Relaxed surfaces of Na3Ge3Si2SbO14 (P321)

Miller indices refer to the conventional cell with roughly a = 8.2 Å, c = 4.9 Å. A slab's termination, or an adsorbate's site, needn't be the most stable one. Unless it was free, the lattice is the bulk crystal's, which may come from another functional.

A (10-11) slab (9 Ge, 9 Na, 42 O, 3 Sb and 6 Si atoms), relaxed in r2SCAN with the first 29 atoms held:
69
Lattice="8.1763 0 0 4.0882 8.5986 0 0 0 26.782" pbc="T T F"
Na 6.417 0.258 11.199
O 8.079 2.129 11.338
O 4.968 2.733 11.427
Ge 5.993 4.151 11.478
O 4.968 5.57 11.53
O 8.079 6.173 11.619
Na 6.417 8.044 11.758
O 2.591 1.852 12.034
Ge 9.268 2.594 12.551
Si 4.088 2.127 12.7
O 4.706 0.596 12.899
O 9.598 4.284 12.921
O 6.852 4.146 13.016
O 4.088 8.058 12.989
Na 3.519 5.535 13.487
Sb 8.176 5.535 13.487
O 4.088 3.012 13.985
O 6.852 6.924 13.958
O 8.794 1.875 14.075
O 9.598 6.786 14.053
Si 8.176 0.345 14.274
Ge 9.268 8.476 14.423
O 6.679 0.619 14.94
Na 6.417 3.026 15.216
O 8.079 4.896 15.355
O 4.968 5.5 15.444
Ge 5.993 6.919 15.495
O 4.968 8.337 15.547
O 3.991 0.342 15.636
O 4.624 2.806 7.286
O 5.24 0.079 7.46
O 7.351 2.864 7.561
Na 5.808 4.802 7.584
O 6.699 7.71 7.602
Ge 5.834 1.775 7.789
Si 8.22 7.894 8.319
Na 3.052 3.417 8.602
O 1.329 1.618 8.741
O 8.757 6.448 8.799
O 4.146 5.346 8.927
Ge 5.907 8.584 8.947
O 6.56 1.345 9.366
Sb 7.996 2.704 9.427
O 3.491 0.084 9.654
O 9.452 4.036 9.854
O 6.815 4.209 9.942
O 4.827 7.724 10.015
Si 4.129 6.202 10.222
Ge 9.221 5.716 10.322
O 10.759 6.468 10.803
Na 2.493 2.175 15.787
O 2.619 4.5 16.346
Ge 9.252 5.311 16.626
Si 4.172 4.948 16.794
O 5.019 3.524 16.929
O 9.631 6.961 16.909
O 6.842 6.965 16.994
O 8.384 2.023 17.332
Na 11.8 8.169 17.509
Sb 8.26 8.252 17.63
O 5.853 0.766 17.803
O 4.266 5.923 18.012
O 8.421 4.633 18.084
O 3.462 1.622 18.172
Ge 5.08 2.278 18.156
Si 7.807 3.163 18.177
O 6.464 3.109 19.075
Na 6.293 6.126 19.091
O 7.972 7.598 19.323

A (10-12) slab (15 Ge, 15 Na, 70 O, 5 Sb and 10 Si atoms), relaxed in r2SCAN with the first 39 atoms held:
115
Lattice="8.1763 0 0 0 14.9784 0 0 0 26.0293" pbc="T T F"
O 0.617 5.272 11.124
O 0.88 10.431 11.138
Si 0 6.8 11.342
Ge 5.18 7.29 11.324
O 3.991 10.988 11.386
O 6.852 2.801 11.535
O 1.422 2.642 11.59
Na 6.417 13.686 11.701
Na 2.329 12.753 12.022
O 5.51 8.819 12.134
O 2.764 8.66 12.188
O 8.079 0.473 12.337
Ge 1.092 4.171 12.399
Si 4.088 4.661 12.381
O 4.968 1.03 12.585
O 4.706 6.189 12.6
O 0 7.308 12.818
O 2.591 0.019 12.933
Ge 5.993 2.383 13.015
Sb 4.088 9.872 13.015
Na 7.607 9.872 13.015
O 2.591 4.747 13.096
O 0 12.437 13.212
O 4.968 3.736 13.444
O 4.706 13.556 13.43
Si 4.088 0.105 13.648
Ge 1.092 0.596 13.63
O 8.079 4.294 13.692
O 2.764 11.084 13.841
O 5.51 10.925 13.896
Na 2.329 6.991 14.007
Na 6.417 6.059 14.328
O 1.422 2.124 14.44
O 6.852 1.965 14.494
O 3.991 8.756 14.643
Ge 5.18 12.454 14.705
Si 0 12.945 14.687
O 0.88 9.314 14.891
O 0.617 14.472 14.906
Na 3.16 5.782 6.947
O 2.96 8.091 7.076
Na 2.093 10.418 7.484
O 5.748 7.368 7.604
O 1.047 5.104 7.812
O 7.569 14.827 7.886
O 4.792 14.464 7.991
O 2.259 13.671 8.075
O 4.668 4.604 8.264
Na 6.689 5.497 8.286
Sb 4.27 8.192 8.4
Na 7.518 8.586 8.37
O 0.168 10.647 8.569
Ge 6.018 0.485 8.679
O 4.238 11.967 8.698
Ge 1.254 3.794 8.801
Si 3.728 13.531 8.883
Ge 0.767 14.177 8.876
O 5.134 2.041 9.035
O 2.726 2.939 9.082
O 8.05 2.829 9.174
O 5.518 9.518 9.15
Si 4.309 3.469 9.257
O 2.932 9.489 9.36
O 1.3 0.55 9.867
Ge 5.004 10.978 9.951
Si 8.161 11.309 9.979
O 4.005 7.123 10.056
O 0.499 12.892 10.05
O 6.693 0.341 10.271
O 0.833 7.749 10.266
O 3.759 13.941 10.401
O 6.597 11.533 10.528
O 6.683 6.692 10.627
Sb 8.124 1.603 10.745
Ge 1.92 9.071 10.697
Na 3.319 1.104 10.785
O 4.205 3.97 10.907
O 4.204 0.796 15.122
Na 3.319 3.66 15.244
Sb 8.124 3.163 15.284
Ge 1.92 10.674 15.333
O 6.683 13.054 15.401
O 6.597 8.211 15.501
O 3.758 5.802 15.628
O 6.692 4.424 15.758
O 0.833 11.995 15.763
O 0.498 6.851 15.974
Si 8.161 8.434 16.049
O 4.007 12.621 15.974
Ge 5.004 8.768 16.078
O 1.299 4.216 16.162
O 2.934 10.256 16.667
Si 4.308 1.296 16.773
O 2.725 1.823 16.949
O 8.05 1.937 16.854
O 5.52 10.225 16.882
O 5.132 2.724 16.995
Si 3.727 6.213 17.145
Ge 1.252 0.969 17.225
Ge 0.765 5.568 17.152
Ge 6.017 4.28 17.35
O 4.235 7.778 17.331
O 0.172 9.091 17.461
Sb 4.272 11.553 17.63
Na 7.524 11.152 17.671
Na 6.69 14.244 17.744
O 4.669 0.16 17.765
O 4.791 5.281 18.038
O 2.257 6.077 17.953
O 7.568 4.918 18.143
O 1.043 14.637 18.212
O 5.752 12.373 18.427
Na 2.108 9.297 18.532
O 2.962 11.652 18.953
Na 3.155 13.963 19.081

A (10-11) slab (9 Ge, 9 Na, 42 O, 3 Sb and 6 Si atoms), relaxed in r2SCAN with the first 25 atoms held:
69
Lattice="8.1763 0 0 4.0882 8.5986 0 0 0 26.5958" pbc="T T F"
O 10.767 6.45 11.151
Na 6.417 0.258 11.427
O 8.079 2.129 11.566
O 4.968 2.733 11.656
Ge 5.993 4.151 11.707
O 4.968 5.57 11.758
O 8.079 6.173 11.848
Na 6.417 8.044 11.987
O 2.591 1.852 12.262
Ge 9.268 2.594 12.779
Si 4.088 2.127 12.928
O 4.706 0.596 13.127
O 9.598 4.284 13.149
O 6.852 4.146 13.245
O 4.088 8.058 13.218
Na 3.519 5.535 13.715
Sb 8.176 5.535 13.715
O 4.088 3.012 14.213
O 6.852 6.924 14.186
O 8.794 1.875 14.304
O 9.598 6.786 14.282
Si 8.176 0.345 14.503
Ge 9.268 8.476 14.651
O 6.679 0.619 15.169
Na 6.417 3.026 15.444
O 6.24 2.281 6.807
O 12.039 8.347 7.552
Na 10.66 6.202 7.682
O 9.275 8.345 7.664
Ge 6.533 0.898 7.756
O 8.078 3.479 7.894
Na 6.031 4.505 7.962
O 6.68 7.717 8.091
Ge 5.21 8.464 8.709
Si 8.174 7.895 8.825
O 8.744 6.347 9.097
O 1.467 1.505 9.19
O 4.047 5.276 9.155
O 6.809 1.367 9.44
Sb 8.184 2.779 9.658
Na 3.443 2.424 9.888
O 4.034 0.175 10.121
O 6.844 4.179 10.204
O 4.764 7.643 10.21
O 9.629 4 10.326
Si 4.093 6.159 10.468
Ge 9.257 5.683 10.633
O 8.139 4.808 15.602
O 4.884 5.544 15.667
Ge 5.97 6.929 15.721
O 4.991 8.382 15.773
O 4.017 0.347 15.897
Na 2.449 2.201 15.908
O 2.623 4.432 16.553
Ge 9.277 5.237 16.881
Si 4.145 4.959 17.052
O 5.006 3.525 17.223
O 9.625 6.904 17.208
O 6.827 6.949 17.25
O 8.501 1.993 17.685
Sb 8.284 8.264 17.749
Na 11.95 8.195 17.857
O 5.894 0.771 17.973
O 4.105 5.973 18.219
O 8.497 4.611 18.373
Ge 5.154 2.289 18.461
Si 7.887 3.144 18.493
O 3.569 1.573 18.71
O 6.543 3.028 19.375

A (11-21) slab (12 Ge, 12 Na, 56 O, 4 Sb and 8 Si atoms), relaxed in r2SCAN with the first 36 atoms held:
92
Lattice="9.521 0 0 -1.0114 9.4671 0 0 0 27.3781" pbc="T T F"
Si 3.822 0.722 11.546
O 0.334 2.076 11.585
Na 6.999 1.752 11.672
O 5.518 5.079 11.732
Na 0.999 7.145 11.672
O 8.116 6.658 12.191
Ge 7.186 5.166 12.29
Ge 4.374 7.694 12.29
O 0.965 4.604 12.365
O 3.928 9.377 12.471
Na 3.488 3.88 12.584
O 2.897 1.519 12.673
O -0.199 9.059 12.761
Ge 1.176 1.308 12.914
O 3.06 6.708 12.895
Sb 7.498 8.342 13.021
O 5.758 7.466 13.355
O 7.975 0.651 13.702
O 5.522 2.613 13.677
O 7.213 4.72 13.983
O 0.802 2.204 14.383
Si 2.664 6.495 14.496
O 1.018 6.717 14.516
Si 6.322 3.502 14.679
O 2.834 4.857 14.718
Na 4.51 0.459 14.805
Na -0.023 4.533 14.805
O 8.017 7.859 14.866
O 1.095 9.439 15.324
Ge 7.884 1.007 15.424
Ge 0.164 7.947 15.424
O 3.464 7.385 15.498
O 7.438 2.691 15.604
Na 5.987 6.661 15.717
O 5.396 4.299 15.806
O 3.311 2.372 15.894
O -0.581 6.118 7.549
O 1.083 8.359 7.658
O 5.241 1.27 8.193
O 3.601 5.732 8.405
Si 0.257 7.19 8.356
Si 6.782 0.932 8.486
O 2.839 2.99 8.597
Na 8.003 4.305 8.579
O 6.016 8.828 8.569
Na 3.034 8.113 8.738
O 7.885 1.944 8.797
Na 1.418 0.78 9.001
Ge 4.435 2.601 9.141
O 5.613 3.888 9.118
Ge 2.189 4.765 9.251
O 1.273 6.361 9.398
O -0.747 8.097 9.418
O 6.636 6.295 9.491
O 0.666 3.881 9.728
Ge 7.087 7.962 9.734
Sb 4.868 5.54 9.9
O 4.439 7.373 10.584
O 1.979 9.288 10.569
O 3.272 4.663 10.651
O 4.689 1.894 10.766
O 6.801 8.893 11.232
Si 0.217 3.727 11.304
O 8.068 3.959 11.346
O 6.551 0.027 15.975
Ge 3.687 4.163 16.048
Sb 1.364 1.665 16.149
O 9.21 0.787 16.548
O 8.004 5.554 16.793
O 1.09 3.47 16.853
O 0.151 7.629 17.166
O 3.413 5.024 17.54
Si 5.234 9.199 17.573
O 3.56 9.423 17.586
Ge 3.754 1.466 17.742
Na 2.604 7.24 17.651
O 5.406 7.574 17.701
O 2.073 1.107 17.929
Si 8.809 6.368 17.859
Na 7.236 2.974 18.099
O 4.69 2.634 18.531
O 7.023 0.636 18.562
O 0.517 5.598 18.637
Ge 0.839 3.855 18.652
O 6.041 4.789 18.661
Ge 6.093 6.525 18.947
Na 9.179 0.57 19.041
O 7.783 7.037 19.05
O 9.184 2.805 19.222
Sb 4.144 4.46 19.3
O 2.326 3.756 19.661
O 4.602 6.397 19.964

A (20-21) slab (12 Ge, 12 Na, 56 O, 4 Sb and 8 Si atoms), relaxed in r2SCAN with the first 39 atoms held:
92
Lattice="8.1763 0 0 4.0882 12.0551 0 0 0 26.5834" pbc="T T F"
Si 8.176 3.265 11.192
Na 6.417 6.106 11.186
O 10.767 7.887 11.443
Ge 5.18 2.873 11.488
O 9.598 10.476 11.468
O 2.764 1.256 11.567
O 6.852 10.377 11.605
Sb 8.176 11.844 11.586
Na 11.695 11.844 11.586
O 5.51 1.157 11.703
O 6.679 3.745 11.728
Ge 9.268 8.759 11.683
Na 2.329 5.527 11.985
Si 4.088 8.368 11.979
O 3.991 3.716 12.477
O 9.057 3.117 12.594
O 4.706 6.992 12.677
O 4.088 9.631 12.896
Ge 1.905 1.763 13.018
O 8.176 5.95 13.141
O 0.88 0.408 13.443
O 8.794 8.589 13.36
O 8.079 11.864 13.56
Si 8.176 7.213 14.057
Na 6.417 10.054 14.052
O 5.51 2.369 14.334
O 10.767 11.835 14.308
O 2.764 5.204 14.432
Ge 5.18 6.821 14.354
Ge 5.18 0.652 14.548
O 2.764 2.27 14.47
Sb 4.088 3.737 14.451
Na 7.607 3.737 14.451
O 5.51 5.105 14.568
O 6.679 7.693 14.594
Si 8.176 0.261 14.845
Na 10.505 9.475 14.85
O 3.991 7.664 15.342
O 9.057 7.065 15.459
O 0.594 0.349 7.532
O 7.807 3.881 7.714
Na 7.182 1.834 8.124
O 9.449 6.345 8.378
O 4.821 9.699 8.372
O 2.459 3.834 8.502
O 6.588 6.89 8.505
O 9.714 8.979 8.52
Si 4.264 11.226 8.46
Ge 8.95 4.656 8.616
Na 4.322 7.534 8.607
O 10.769 11.392 8.72
Sb 8.172 7.757 8.795
O 7.434 9.68 9.01
Na 1.91 1.371 9.149
Ge 9.249 10.604 9.062
Si 3.7 4.276 9.375
O 8.314 11.996 9.607
O 4.592 3.018 9.813
O 4.031 5.661 9.941
Ge 5.893 9.92 10.024
O 4.996 11.453 9.994
O 8.112 1.972 10.318
O 8.831 4.58 10.428
O 8.19 7.776 10.739
O 5.109 8.466 10.682
O 4.82 11.019 15.577
O 8.15 1.536 15.749
Ge 10.036 5.699 15.908
O 8.04 9.915 16.104
O 9.097 4.282 16.243
O 4.732 0.454 16.251
O 4.049 3.816 16.447
O 10.867 9.269 16.816
Na 1.974 2.192 16.904
Ge 5.375 4.813 16.995
Si 8.214 11.162 17.03
O 6.688 3.774 17.203
O 2.755 6.231 17.319
Sb 3.889 7.807 17.346
Na 7.605 7.835 17.261
Ge 5.268 10.745 17.261
O 5.37 6.429 17.543
O 5.468 9.015 17.467
O 6.724 11.654 17.646
Si 8.275 4.325 17.767
Na 7.242 1.53 17.881
O 8.1 5.834 18.119
O 3.897 11.312 18.272
Ge 10.762 10.082 18.358
O 9.233 10.94 18.374
O 8.78 3.05 18.527
O 3.214 8.597 19.133
